Relaxed surfaces of GdPt5Sb (R-3)

Miller indices refer to the conventional cell with roughly a = 5.4 Å, c = 31.3 Å. A slab's termination, or an adsorbate's site, needn't be the most stable one. Unless it was free, the lattice is the bulk crystal's, which may come from another functional.

A (0001) slab (2 Gd, 10 Pt and 2 Sb atoms, net moment 14 μB), relaxed in RPBE with the first 7 atoms held:
14
Lattice="5.4258 0 0 -2.7129 4.6989 0 0 0 24.571" pbc="T T F"
Pt 0 0 6.509
Gd 0 3.133 7.235
Pt 2.713 1.566 7.633
Sb 0 0 8.995
Pt -1.208 2.112 10.005
Pt 1.488 2.596 10.005
Pt -0.28 4.689 10.005
Pt 2.713 1.566 12.314
Pt 0 3.133 12.297
Gd 0 0 12.382
Pt 1.173 2.035 14.56
Pt -1.537 2.666 14.56
Pt 0.364 4.697 14.56
Sb 0 0 15.742

A (0001) slab with H added as an adsorbate (2 Gd, 1 H, 10 Pt and 2 Sb atoms, net moment 13.9 μB), relaxed in RPBE with the first 10 atoms held:
15
Lattice="5.4258 0 0 -2.7129 4.6989 0 0 0 24.571" pbc="T T F"
Sb 0 0 6.342
Pt 1.171 2.035 7.512
Pt -1.536 2.667 7.512
Pt 0.365 4.696 7.512
Pt 2.713 1.566 9.741
Gd 0 0 9.758
Pt 0 3.133 9.775
Pt -1.208 2.112 12.066
Pt 1.488 2.596 12.066
Pt -0.28 4.689 12.066
Sb 5.425 0 13.008
Pt 2.715 1.568 14.557
Gd 0 3.132 14.806
Pt 2.704 4.695 15.489
H 2.685 1.556 16.152

A (0001) slab with H added as an adsorbate (2 Gd, 1 H, 10 Pt and 2 Sb atoms, net moment 14 μB), relaxed in RPBE with the first 10 atoms held:
15
Lattice="5.4258 0 0 -2.7129 4.6989 0 0 0 24.571" pbc="T T F"
Sb 0 0 6.342
Pt 1.171 2.035 7.512
Pt -1.536 2.667 7.512
Pt 0.365 4.696 7.512
Pt 2.713 1.566 9.741
Gd 0 0 9.758
Pt 0 3.133 9.775
Pt -1.208 2.112 12.066
Pt 1.488 2.596 12.066
Pt -0.28 4.689 12.066
Sb -2.698 4.692 13.041
Pt 2.671 1.628 14.488
Gd -0.061 3.166 14.787
Pt 5.071 0.145 15.525
H 3.413 1.131 15.935

A (0001) slab (2 Gd, 10 Pt and 2 Sb atoms, net moment 14.1 μB), relaxed in RPBE with the first 10 atoms held:
14
Lattice="5.4258 0 0 -2.7129 4.6989 0 0 0 24.571" pbc="T T F"
Sb 0 0 6.342
Pt 1.171 2.035 7.512
Pt -1.536 2.667 7.512
Pt 0.365 4.696 7.512
Pt 2.713 1.566 9.741
Gd 0 0 9.758
Pt 0 3.133 9.775
Pt -1.208 2.112 12.066
Pt 1.488 2.596 12.066
Pt -0.28 4.689 12.066
Sb 0 0 13.051
Pt 2.714 1.568 14.436
Gd -0.002 3.132 14.831
Pt 2.7 4.693 15.541

A (0001) slab (4 Gd, 20 Pt and 4 Sb atoms, net moment 28.2 μB), relaxed in r2SCAN:
28
Lattice="5.3545 0 0 0 9.2742 0 0 0 25.7181" pbc="T T F"
Sb 2.273 3.133 7.944
Gd 0.394 0.203 8.199
Pt 4.991 2.875 8.445
Pt 3.068 0.929 9.016
Sb 0.01 6.11 9.373
Pt 1.475 3.672 10.427
Pt 4.212 8.184 10.476
Pt 2.333 6.224 10.566
Pt 1.525 8.756 10.64
Pt 4.127 4.182 10.671
Pt 5.137 1.526 10.794
Gd 2.679 1.516 12.819
Pt 0.063 3.196 12.818
Pt 2.548 4.581 12.799
Gd 0.002 6.153 12.819
Pt 2.81 7.724 12.839
Pt 5.295 9.109 12.819
Pt 0.221 1.505 14.844
Pt 3.833 3.549 14.998
Pt 1.23 8.123 14.967
Pt 3.024 6.082 15.072
Pt 1.146 4.121 15.162
Pt 3.883 8.633 15.211
Sb 5.348 6.195 16.264
Pt 2.29 2.102 16.621
Pt 0.366 0.156 17.193
Gd 4.964 2.828 17.439
Sb 3.085 9.172 17.694

A (0001) slab with H added as an adsorbate (8 Gd, 1 H, 40 Pt and 8 Sb atoms, net moment 56.4 μB), relaxed in r2SCAN with the first 34 atoms held:
57
Lattice="5.3545 9.2742 0 -5.3545 9.2742 0 0 0 25.7181" pbc="T T F"
Sb -3.082 12.408 6.694
Sb 2.273 12.408 6.694
Gd -4.961 9.477 6.949
Gd 0.394 9.477 6.949
Pt -0.363 2.875 7.195
Pt -0.363 12.15 7.195
Pt -2.286 10.203 7.766
Pt 3.068 10.203 7.766
Sb 0.01 6.11 8.123
Sb 0.01 15.385 8.123
Pt 1.475 3.672 9.177
Pt -1.143 8.184 9.226
Pt 4.212 8.184 9.226
Pt 1.475 12.947 9.177
Pt -3.021 6.224 9.316
Pt 2.333 6.224 9.316
Pt -1.227 4.182 9.421
Pt -3.83 8.756 9.39
Pt 1.525 8.756 9.39
Pt -1.227 13.456 9.421
Pt -0.218 1.526 9.544
Pt -0.218 10.801 9.544
Pt 2.548 4.581 11.549
Pt 2.548 13.856 11.549
Pt 0.063 3.196 11.568
Gd 0.002 6.153 11.569
Pt -2.544 7.724 11.589
Pt 2.81 7.724 11.589
Pt -0.06 9.109 11.569
Gd -2.676 10.79 11.569
Gd 2.679 10.79 11.569
Pt 0.063 12.47 11.568
Gd 0.002 15.427 11.569
Pt -0.06 18.384 11.569
Pt 0.234 1.507 13.587
Pt 0.216 10.772 13.602
Pt -1.507 3.555 13.737
Pt -4.124 8.111 13.728
Pt -1.515 12.833 13.749
Pt -2.31 6.082 13.821
Pt 3.007 6.089 13.814
Pt 1.229 8.176 13.768
Pt 1.159 4.109 13.916
Pt -1.463 8.644 13.927
Pt 3.892 8.627 13.937
Pt 1.161 13.385 13.901
Sb 0.021 6.192 15.009
Sb -0.02 15.435 14.998
Pt 2.309 11.343 15.328
Pt -3.044 11.347 15.371
Pt -5.024 9.449 15.934
Pt 0.334 9.414 16.068
Gd -0.388 2.841 16.179
Gd -0.38 12.098 16.182
Sb -2.362 9.049 16.359
Sb 3.086 9.127 16.406
H 0.274 9.853 17.609

A (0001) slab with H added as an adsorbate (8 Gd, 1 H, 40 Pt and 8 Sb atoms, net moment 56.4 μB), relaxed in r2SCAN with the first 34 atoms held:
57
Lattice="5.3545 9.2742 0 -5.3545 9.2742 0 0 0 25.7181" pbc="T T F"
Sb -3.082 12.408 6.694
Sb 2.273 12.408 6.694
Gd -4.961 9.477 6.949
Gd 0.394 9.477 6.949
Pt -0.363 2.875 7.195
Pt -0.363 12.15 7.195
Pt -2.286 10.203 7.766
Pt 3.068 10.203 7.766
Sb 0.01 6.11 8.123
Sb 0.01 15.385 8.123
Pt 1.475 3.672 9.177
Pt -1.143 8.184 9.226
Pt 4.212 8.184 9.226
Pt 1.475 12.947 9.177
Pt -3.021 6.224 9.316
Pt 2.333 6.224 9.316
Pt -1.227 4.182 9.421
Pt -3.83 8.756 9.39
Pt 1.525 8.756 9.39
Pt -1.227 13.456 9.421
Pt -0.218 1.526 9.544
Pt -0.218 10.801 9.544
Pt 2.548 4.581 11.549
Pt 2.548 13.856 11.549
Pt 0.063 3.196 11.568
Gd 0.002 6.153 11.569
Pt -2.544 7.724 11.589
Pt 2.81 7.724 11.589
Pt -0.06 9.109 11.569
Gd -2.676 10.79 11.569
Gd 2.679 10.79 11.569
Pt 0.063 12.47 11.568
Gd 0.002 15.427 11.569
Pt -0.06 18.384 11.569
Pt 0.379 1.511 13.62
Pt 0.17 10.773 13.588
Pt -1.512 3.507 13.718
Pt -4.12 8.132 13.741
Pt 1.229 8.12 13.721
Pt -2.342 6.054 13.818
Pt 3.053 6.1 13.814
Pt -1.531 12.829 13.755
Pt 1.147 4.149 13.91
Pt -1.472 8.614 13.942
Pt 3.876 8.682 13.931
Pt 1.15 13.368 13.904
Sb -0.027 6.194 15.013
Sb 0.017 15.45 15.013
Pt 2.279 11.299 15.317
Pt -3.141 11.484 15.532
Pt 0.288 9.429 15.942
Pt -5.07 9.415 15.96
Gd -0.52 2.813 16.188
Gd -0.311 12.139 16.176
Sb -2.356 9.118 16.374
Sb 3.009 9.086 16.428
H -2.694 12.104 16.932

A (0001) slab with O added as an adsorbate (8 Gd, 1 O, 40 Pt and 8 Sb atoms, net moment 56.3 μB), relaxed in r2SCAN with the first 34 atoms held:
57
Lattice="5.3545 9.2742 0 -5.3545 9.2742 0 0 0 25.7181" pbc="T T F"
Sb -3.082 12.408 6.694
Sb 2.273 12.408 6.694
Gd -4.961 9.477 6.949
Gd 0.394 9.477 6.949
Pt -0.363 2.875 7.195
Pt -0.363 12.15 7.195
Pt -2.286 10.203 7.766
Pt 3.068 10.203 7.766
Sb 0.01 6.11 8.123
Sb 0.01 15.385 8.123
Pt 1.475 3.672 9.177
Pt -1.143 8.184 9.226
Pt 4.212 8.184 9.226
Pt 1.475 12.947 9.177
Pt -3.021 6.224 9.316
Pt 2.333 6.224 9.316
Pt -1.227 4.182 9.421
Pt -3.83 8.756 9.39
Pt 1.525 8.756 9.39
Pt -1.227 13.456 9.421
Pt -0.218 1.526 9.544
Pt -0.218 10.801 9.544
Pt 2.548 4.581 11.549
Pt 2.548 13.856 11.549
Pt 0.063 3.196 11.568
Gd 0.002 6.153 11.569
Pt -2.544 7.724 11.589
Pt 2.81 7.724 11.589
Pt -0.06 9.109 11.569
Gd -2.676 10.79 11.569
Gd 2.679 10.79 11.569
Pt 0.063 12.47 11.568
Gd 0.002 15.427 11.569
Pt -0.06 18.384 11.569
Pt 0.018 1.506 13.598
Pt 0.267 10.794 13.601
Pt -4.132 8.105 13.72
Pt 1.222 8.125 13.75
Pt -1.485 12.884 13.695
Pt -1.551 3.569 13.815
Pt -2.29 6.098 13.806
Pt 2.967 6.072 13.824
Pt 1.139 4.05 13.918
Pt 1.115 13.507 13.891
Pt -1.425 8.609 13.961
Pt 3.864 8.599 13.983
Pt -2.863 10.865 14.646
Sb 0.015 6.141 15.022
Sb -0.083 15.527 15.032
Pt 2.191 11.512 15.353
Pt -4.922 9.48 15.948
Pt 0.351 9.54 15.973
Sb 3.137 9.405 16.396
Gd -0.782 12.203 16.351
Sb -2.262 9.015 16.457
Gd 0.914 2.966 16.578
O -2.583 12.545 17.384

A (0001) slab (8 Gd, 40 Pt and 8 Sb atoms, net moment 56.4 μB), relaxed in r2SCAN with the first 34 atoms held:
56
Lattice="5.3545 9.2742 0 -5.3545 9.2742 0 0 0 25.7181" pbc="T T F"
Sb -3.082 12.408 6.694
Sb 2.273 12.408 6.694
Gd -4.961 9.477 6.949
Gd 0.394 9.477 6.949
Pt -0.363 2.875 7.195
Pt -0.363 12.15 7.195
Pt -2.286 10.203 7.766
Pt 3.068 10.203 7.766
Sb 0.01 6.11 8.123
Sb 0.01 15.385 8.123
Pt 1.475 3.672 9.177
Pt -1.143 8.184 9.226
Pt 4.212 8.184 9.226
Pt 1.475 12.947 9.177
Pt -3.021 6.224 9.316
Pt 2.333 6.224 9.316
Pt -1.227 4.182 9.421
Pt -3.83 8.756 9.39
Pt 1.525 8.756 9.39
Pt -1.227 13.456 9.421
Pt -0.218 1.526 9.544
Pt -0.218 10.801 9.544
Pt 2.548 4.581 11.549
Pt 2.548 13.856 11.549
Pt 0.063 3.196 11.568
Gd 0.002 6.153 11.569
Pt -2.544 7.724 11.589
Pt 2.81 7.724 11.589
Pt -0.06 9.109 11.569
Gd -2.676 10.79 11.569
Gd 2.679 10.79 11.569
Pt 0.063 12.47 11.568
Gd 0.002 15.427 11.569
Pt -0.06 18.384 11.569
Pt 0.222 1.504 13.594
Pt 0.225 10.777 13.594
Pt -1.522 3.548 13.745
Pt -4.123 8.124 13.718
Pt 1.23 8.12 13.718
Pt -1.522 12.82 13.746
Pt -2.335 6.08 13.824
Pt 3.023 6.079 13.819
Pt 1.144 4.122 13.911
Pt 1.144 13.394 13.909
Pt -1.471 8.63 13.962
Pt 3.884 8.629 13.961
Sb -0.012 6.193 15.015
Sb -0.009 15.468 15.014
Pt -3.07 11.38 15.372
Pt 2.287 11.382 15.377
Pt -4.992 9.433 15.94
Pt 0.364 9.433 15.943
Gd -0.397 2.834 16.19
Gd -0.392 12.107 16.189
Sb -2.273 9.176 16.443
Sb 3.081 9.174 16.442

A (0001) slab (2 Gd, 10 Pt and 2 Sb atoms, net moment 14.2 μB), relaxed in r2SCAN with the first 7 atoms held:
14
Lattice="5.3545 0 0 -2.6772 4.6371 0 0 0 24.4202" pbc="T T F"
Sb 0 0 10.206
Pt -1.189 2.078 11.19
Pt 1.472 2.569 11.19
Pt -0.283 4.628 11.19
Gd 0 0 13.468
Pt 2.677 1.546 13.485
Pt 0 3.091 13.452
Pt 0 0 7.764
Gd 0 3.091 8.453
Pt 2.677 1.546 8.849
Pt 1.152 2.001 15.681
Pt -1.52 2.639 15.681
Pt 0.368 4.634 15.681
Sb 0 0 16.838

A (10-11) slab (12 Gd, 60 Pt and 12 Sb atoms, net moment 84.2 μB), relaxed in r2SCAN:
84
Lattice="5.3545 0 0 0 20.9061 0 0 0 29.1384" pbc="T T F"
Sb 5.082 12.165 7.822
Sb 2.409 1.516 8.103
Pt 5.029 1.991 8.149
Pt 2.304 12.957 8.145
Gd 0.194 15.35 8.239
Pt 5.313 9.842 8.864
Pt 2.49 20.048 9.116
Pt 2.857 15.543 9.217
Pt 3.947 7.596 9.406
Pt 1.268 17.683 9.559
Pt 5.289 5.254 9.677
Pt 1.256 7.655 9.701
Gd 2.654 10.549 9.899
Pt 1.36 3.01 9.997
Pt 3.89 17.905 9.993
Gd 5.21 20.832 10.039
Pt 4.222 13.338 10.095
Pt 2.634 5.404 10.157
Pt 4.041 2.971 10.442
Pt 1.538 13.525 10.611
Pt 5.315 15.783 10.984
Pt 2.467 0.907 11.403
Pt 0.131 11.309 11.463
Sb 5.261 8.804 11.636
Pt 2.938 7.632 11.848
Sb 2.692 19.329 11.897
Pt 0.327 18.286 11.993
Gd 5.275 5.559 12.389
Gd 2.668 16.013 12.368
Pt 2.336 3.401 12.521
Sb 5.301 2.335 12.64
Pt 5.096 13.702 12.737
Sb 2.706 12.728 12.788
Pt 2.524 10.217 12.925
Pt 0.115 20.779 13.165
Pt 2.604 5.783 13.79
Pt 1.09 8.082 13.846
Pt 0.058 16.215 13.846
Pt 3.921 18.624 14.061
Pt 3.789 8.258 14.417
Gd 2.677 0.686 14.569
Pt 4.105 3.616 14.566
Gd 0 11.139 14.569
Pt 1.249 18.662 14.573
Pt 1.566 14.019 14.721
Pt 1.434 3.653 15.078
Pt 5.297 6.063 15.293
Pt 4.264 14.196 15.292
Pt 2.75 16.495 15.348
Pt 5.239 1.498 15.973
Pt 2.831 12.061 16.213
Pt 0.259 8.575 16.402
Sb 2.649 9.55 16.35
Sb 0.053 19.943 16.499
Pt 3.019 18.876 16.618
Gd 0.079 16.719 16.75
Gd 2.687 6.264 16.771
Pt 5.028 3.991 17.145
Sb 2.663 2.949 17.241
Pt 2.416 14.646 17.29
Sb 0.093 13.473 17.503
Pt 2.887 0.464 17.735
Pt 5.224 10.968 17.676
Pt 0.039 6.494 18.155
Pt 3.817 8.752 18.527
Pt 1.313 19.307 18.696
Pt 1.132 8.94 19.044
Pt 2.721 16.874 18.981
Gd 0.144 1.446 19.099
Pt 1.465 4.372 19.146
Pt 3.994 19.268 19.142
Gd 2.7 11.728 19.239
Pt 4.099 14.623 19.438
Pt 0.066 17.023 19.462
Pt 4.086 4.594 19.58
Pt 1.408 14.682 19.732
Pt 2.497 6.735 19.921
Pt 2.865 2.23 20.022
Pt 0.042 12.436 20.274
Gd 5.16 6.928 20.9
Pt 3.051 9.321 20.994
Pt 0.326 20.286 20.989
Sb 2.945 20.762 21.035
Sb 0.273 10.112 21.316

A (10-14) slab (12 Gd, 60 Pt and 12 Sb atoms, net moment 84.2 μB), relaxed in r2SCAN:
84
Lattice="10.709 0 0 0 12.0459 0 0 0 27.3191" pbc="T T F"
Gd 0.248 11.728 8.11
Gd 5.628 6.253 8.339
Pt 8.764 1.562 8.702
Pt 4.205 8.886 8.678
Pt 9.455 9.244 8.723
Pt 6.896 8.815 8.75
Pt 1.591 9.176 8.751
Pt 2.411 1.456 8.903
Sb 0.055 3.258 8.969
Pt 7.632 3.987 8.981
Pt 2.541 4.056 9.012
Pt 8.414 6.696 8.993
Sb 5.118 3.056 9.115
Pt 2.78 6.743 9.062
Sb 3.213 11.183 9.46
Sb 7.994 11.326 9.557
Pt 0.101 7.455 10.176
Pt 5.631 10.619 10.319
Pt 0.125 1.032 10.593
Pt 9.662 4.958 10.612
Pt 4.308 5.098 10.732
Pt 0.171 10.182 10.698
Pt 5.457 7.809 10.77
Pt 5.413 1.297 10.975
Pt 1.612 5.427 11.118
Pt 7.008 5.525 11.054
Gd 8.156 2.454 11.545
Gd 8.217 8.476 11.544
Gd 2.626 8.44 11.577
Gd 2.674 2.379 11.727
Pt 3.686 11.371 12.075
Pt 9.074 11.563 12.06
Pt 5.641 3.667 12.626
Pt 0.177 3.737 12.713
Pt 6.458 11.528 12.698
Pt 1.127 11.706 12.686
Pt 10.442 6.538 12.829
Pt 5.217 6.361 13.018
Pt 5.208 9.198 13.164
Pt 0.022 9.257 13.208
Sb 2.8 5.593 13.407
Sb 8.085 5.669 13.432
Sb 5.301 1.471 13.887
Sb 10.586 1.548 13.913
Pt 2.656 9.929 14.111
Pt 8.178 9.988 14.155
Pt 8.169 0.779 14.301
Pt 2.944 0.602 14.49
Pt 2.5 3.403 14.607
Pt 1.551 7.48 14.633
Pt 6.928 7.658 14.621
Pt 7.745 3.473 14.693
Pt 9.7 7.815 15.244
Pt 4.312 7.623 15.259
Gd 0.003 4.761 15.592
Gd 0.051 10.746 15.742
Gd 5.231 4.686 15.774
Gd 5.169 10.71 15.775
Pt 1.066 1.714 16.201
Pt 6.379 1.616 16.265
Pt 7.974 5.843 16.344
Pt 7.929 11.378 16.549
Pt 9.078 2.042 16.588
Pt 2.507 9.004 16.621
Pt 3.724 2.182 16.707
Pt 2.553 6.108 16.726
Pt 7.755 8.567 17.001
Pt 2.577 11.731 17.143
Sb 5.393 7.861 17.762
Sb 10.173 8.003 17.859
Sb 8.269 4.085 18.204
Pt 4.972 0.445 18.326
Pt 10.606 0.397 18.257
Pt 0.136 3.084 18.307
Pt 5.755 3.153 18.338
Sb 2.622 3.882 18.35
Pt 0.266 5.685 18.416
Pt 4.622 5.578 18.617
Pt 3.932 9.942 18.596
Pt 1.086 10.01 18.568
Pt 9.181 10.301 18.641
Pt 6.49 10.371 18.569
Gd 7.758 0.888 18.98
Gd 2.429 7.459 19.209

A (01-12) slab (6 Gd, 30 Pt and 6 Sb atoms, net moment 42 μB), relaxed in r2SCAN with the first 16 atoms held:
42
Lattice="5.3545 0 0 0 10.7905 0 0 0 28.7082" pbc="T T F"
Gd 2.677 2.738 12.133
Gd 0 8.133 12.133
Pt 0.283 4.924 12.777
Sb 2.677 5.864 13.067
Pt 1.472 10.753 13.462
Pt 0 2.28 13.609
Pt 2.677 8.274 13.788
Pt 4.166 10.613 13.932
Pt 3.866 4.326 14.776
Pt 0 6.664 14.92
Pt 2.677 1.868 15.099
Pt 1.205 4.185 15.247
Sb 0 9.075 15.641
Pt 2.394 10.015 15.932
Gd 0 1.41 16.575
Gd 2.677 6.805 16.575
Gd 5.02 4.01 8.137
Pt 3.009 6.211 8.363
Sb 0.07 7.306 8.467
Pt 2.342 3.622 9.012
Pt 3.892 1.502 9.257
Pt 1.248 1.179 9.447
Pt 5.073 9.591 9.603
Pt 1.134 5.76 10.324
Pt 2.839 7.936 10.47
Pt 0.044 3.196 10.763
Pt 3.841 5.433 10.805
Sb 2.52 10.361 11
Pt 4.923 0.577 11.551
Pt 2.936 3.61 17.221
Sb 0.004 4.472 17.49
Pt 4.114 9.352 17.938
Pt 5.338 6.916 18.016
Pt 1.467 9.193 18.363
Pt 2.684 0.755 18.684
Pt 0 0.659 19.2
Pt 1.245 2.995 19.285
Pt 2.604 5.368 19.388
Pt 3.985 2.931 19.567
Sb 2.528 7.814 20.347
Pt 5.129 8.333 20.332
Gd 5.254 5.524 20.538

A (01-15) slab (12 Gd, 60 Pt and 12 Sb atoms, net moment 84.1 μB), relaxed in r2SCAN:
84
Lattice="10.709 0 0 2.6772 12.9077 0 0 0 26.522" pbc="T T F"
Gd 10.498 12.076 8.171
Pt 2.825 4.557 8.423
Pt 8.167 4.615 8.361
Pt 3.931 9.469 8.498
Pt 9.273 9.505 8.526
Pt 6.658 9.222 8.606
Pt 12.032 9.28 8.592
Pt 2.536 11.644 8.852
Pt 7.773 11.632 8.861
Sb 2.648 7.042 9.043
Pt 5.669 1.398 9.061
Pt 10.897 1.45 9.054
Sb 8.029 7.047 9.075
Sb 2.776 2.045 9.185
Sb 8.205 2.164 9.231
Gd 10.844 4.62 9.741
Gd 5.473 4.635 9.753
Pt 5.038 7.633 10.005
Pt 10.44 7.611 9.956
Pt 5.325 10.782 10.235
Pt 10.7 10.533 10.511
Pt 3.803 0.243 10.78
Pt 9.136 0.16 10.78
Pt 2.883 4.03 11.147
Pt 8.22 4.066 11.109
Pt 9.177 12.771 11.128
Pt 3.838 12.865 11.096
Gd 2.762 9.563 11.341
Gd 7.97 9.613 11.33
Pt 1.645 6.582 11.537
Pt 6.977 6.595 11.533
Pt 5.301 2.334 11.596
Pt 10.605 2.335 11.609
Pt 9.611 6.313 12.134
Pt 4.267 6.289 12.177
Pt 5.432 8.679 12.651
Pt 10.814 8.66 12.662
Pt 5.552 11.556 12.792
Pt 10.915 11.575 12.892
Sb 5.399 4.231 13.231
Sb 10.783 4.269 13.192
Gd 2.677 1.802 13.261
Gd 8.032 1.802 13.261
Sb 7.957 12.242 13.33
Sb 2.632 12.28 13.292
Pt 7.826 4.936 13.63
Pt 2.48 4.955 13.73
Pt 2.599 7.832 13.871
Pt 7.926 7.851 13.861
Pt 3.764 10.222 14.345
Pt 9.13 10.198 14.388
Pt 5.458 1.269 14.913
Pt 10.762 1.269 14.926
Pt 6.387 9.929 14.985
Pt 11.764 9.916 14.989
Gd 5.27 6.948 15.181
Gd 10.771 6.898 15.192
Pt 4.194 3.646 15.426
Pt 9.563 3.74 15.394
Pt 10.521 12.445 15.413
Pt 5.148 12.481 15.375
Pt 1.551 3.36 15.742
Pt 6.928 3.443 15.742
Pt 8.041 5.978 16.011
Pt 2.707 5.729 16.287
Pt 2.993 8.877 16.517
Pt 8.301 8.9 16.566
Gd 2.558 11.876 16.769
Gd 7.897 11.891 16.781
Sb 7.859 1.439 17.291
Sb 2.579 1.558 17.337
Sb 10.712 9.464 17.447
Pt 5.166 2.153 17.468
Pt 10.394 2.205 17.461
Sb 5.384 9.469 17.479
Pt 5.496 4.867 17.67
Pt 10.968 4.879 17.661
Pt 6.709 7.23 17.931
Pt 12.083 7.289 17.916
Pt 4.1 7.042 18.024
Pt 9.468 7.006 17.996
Pt 5.206 11.954 18.099
Pt 10.574 11.896 18.161
Gd 8.243 4.435 18.351

A (10-17) slab (8 Gd, 40 Pt and 8 Sb atoms, net moment 56.2 μB), relaxed in r2SCAN with the first 23 atoms held:
56
Lattice="5.3545 0 0 -2.6772 14.9649 0 0 0 28.6177" pbc="T T F"
Sb 0 1.354 11.95
Pt 2.677 3.368 12.08
Pt 2.677 11.819 12.185
Pt 2.961 0.668 12.655
Gd 0 4.907 12.707
Pt 2.394 9.146 12.759
Pt 0 12.959 13.229
Pt 2.677 6.445 13.335
Sb 0 8.459 13.464
Pt 1.189 2.177 14.097
Pt -1.205 10.634 14.182
Gd 2.677 14.066 14.309
Pt 3.882 2.532 14.436
Pt 1.488 10.989 14.521
Sb 2.677 4.707 15.154
Pt 0 6.721 15.283
Pt 2.677 0.207 15.389
Pt 0.283 4.021 15.858
Gd 2.677 8.259 15.911
Pt -0.283 12.498 15.963
Pt 0 1.347 16.433
Pt 0 9.798 16.538
Sb 2.677 11.812 16.667
Sb 0.194 12.813 8.407
Pt -1.146 10.388 8.604
Pt 1.51 10.448 8.668
Pt 0.18 8.211 9.041
Pt 2.863 8.211 9.026
Pt 0.059 0.418 9.293
Pt 2.985 12.576 9.319
Pt -0.409 5.62 9.747
Gd 2.738 1.508 9.777
Sb 2.367 4.926 9.948
Pt 0.063 3.045 10.033
Pt 1.051 13.682 10.78
Pt 1.463 7.123 11.099
Gd 0.034 10.738 11.174
Pt -1.214 7.639 11.336
Pt -1.529 14.086 11.349
Pt 3.844 5.536 17.336
Pt 1.51 14.043 17.266
Gd 2.731 2.34 17.582
Pt 1.155 6.014 17.629
Pt -1.095 14.435 17.836
Pt 0.093 3.427 18.409
Sb 0.234 8.293 18.633
Pt 2.625 10.194 18.659
Gd -0.076 11.689 18.844
Pt 3.002 7.563 18.919
Pt 5.006 0.73 19.254
Pt 2.568 12.858 19.401
Pt 2.457 4.767 19.642
Sb 2.649 0.042 20.186
Gd -0.249 5.497 20.266
Pt 1.472 2.355 20.416
Pt 4.036 2.827 20.549

A (11-20) slab (8 Gd, 40 Pt and 8 Sb atoms, net moment 56.2 μB), relaxed in r2SCAN with the first 24 atoms held:
56
Lattice="9.2742 0 0 3.0914 10.3381 0 0 0 25.8218" pbc="T T F"
Pt 6.173 2.891 11.289
Gd 4.637 0 11.572
Pt 7.729 0.609 11.572
Sb 1.546 1.907 11.572
Gd 1.546 5.169 11.572
Pt 4.637 5.153 11.572
Pt 7.729 5.186 11.572
Sb 10.82 8.431 11.572
Pt 4.637 9.729 11.572
Pt 6.192 7.448 11.856
Pt 3.614 7.448 12.777
Pt 8.742 7.448 12.761
Pt 4.114 2.891 13.044
Pt 8.261 2.891 13.061
Pt 1.536 2.891 13.966
Gd 0 0 14.25
Pt 3.091 0.609 14.25
Sb 6.183 1.907 14.25
Pt 3.091 5.186 14.25
Gd 6.183 5.169 14.25
Pt 9.274 5.153 14.25
Sb 6.183 8.431 14.25
Pt 9.274 9.729 14.25
Pt 10.829 7.448 14.533
Pt 8.272 2.917 7.871
Pt 4.13 3.141 7.87
Sb 6.142 1.809 8.714
Pt 1.566 2.836 8.749
Sb 6.222 8.479 8.727
Pt 3.275 0.662 8.931
Pt 9.434 5.151 8.943
Pt 2.991 5.298 8.973
Pt 9.104 9.654 9.132
Gd 9.284 0.072 9.159
Gd 6.16 5.12 9.15
Pt 10.804 7.476 9.228
Pt 8.174 7.312 9.983
Pt 4.135 7.499 9.966
Pt 3.624 2.902 10.436
Pt 8.755 2.916 10.414
Pt 4.105 7.436 15.386
Pt 8.247 7.422 15.407
Pt 8.829 3.027 15.838
Pt 3.594 2.839 15.856
Pt 6.199 2.862 16.594
Pt 7.899 0.684 16.69
Gd 1.568 5.218 16.672
Gd 7.719 10.267 16.663
Pt 4.738 5.04 16.848
Pt 7.569 5.187 16.879
Pt 4.453 9.677 16.891
Sb 1.506 1.86 17.095
Pt 6.163 7.502 17.073
Sb 10.86 8.529 17.108
Pt 3.599 7.197 17.952
Pt 8.731 7.421 17.951
